Relaxed structures from a DFT study of a free-standing 0.22 nm thick (0001) film of Os (P63/mmc); 1 atomic layer

They can include metastable forms, forms that only their symmetry keeps from distorting, and reference structures, such as a clean host or a free molecule. Many lattices were held, and may come from another functional.

A bulk crystal (Os), relaxed in r2SCAN with the lattice free:
{"group": "P6_3/mmc", "cell": {"a": 2.741, "c": 4.319}, "sites": [["Os", "2d", "1/3", "2/3", 0.75]]}

A bulk crystal (Os), relaxed in PBEsol with the lattice free:
{"group": "P6_3/mmc", "cell": {"a": 2.73, "c": 4.308}, "sites": [["Os", "2d", "1/3", "2/3", 0.75]]}

A bulk crystal (Os), relaxed in RPBE with the lattice free:
{"group": "P6_3/mmc", "cell": {"a": 2.763, "c": 4.357}, "sites": [["Os", "2d", "1/3", "2/3", 0.75]]}

A film (1 Os atom), relaxed in PBEsol:
1
Lattice="2.7405 0 0 1.3703 2.3734 0 0 0 15" pbc="T T F"
Os 1.37 0.791 7.5

A film (1 Os atom), relaxed in r2SCAN:
1
Lattice="2.7405 0 0 1.3703 2.3734 0 0 0 15" pbc="T T F"
Os 1.37 0.791 7.5

A film (1 Os atom, net moment 1.7 μB), relaxed in r2SCAN:
1
Lattice="2.7405 0 0 1.3703 2.3734 0 0 0 15" pbc="T T F"
Os 1.37 0.791 7.5
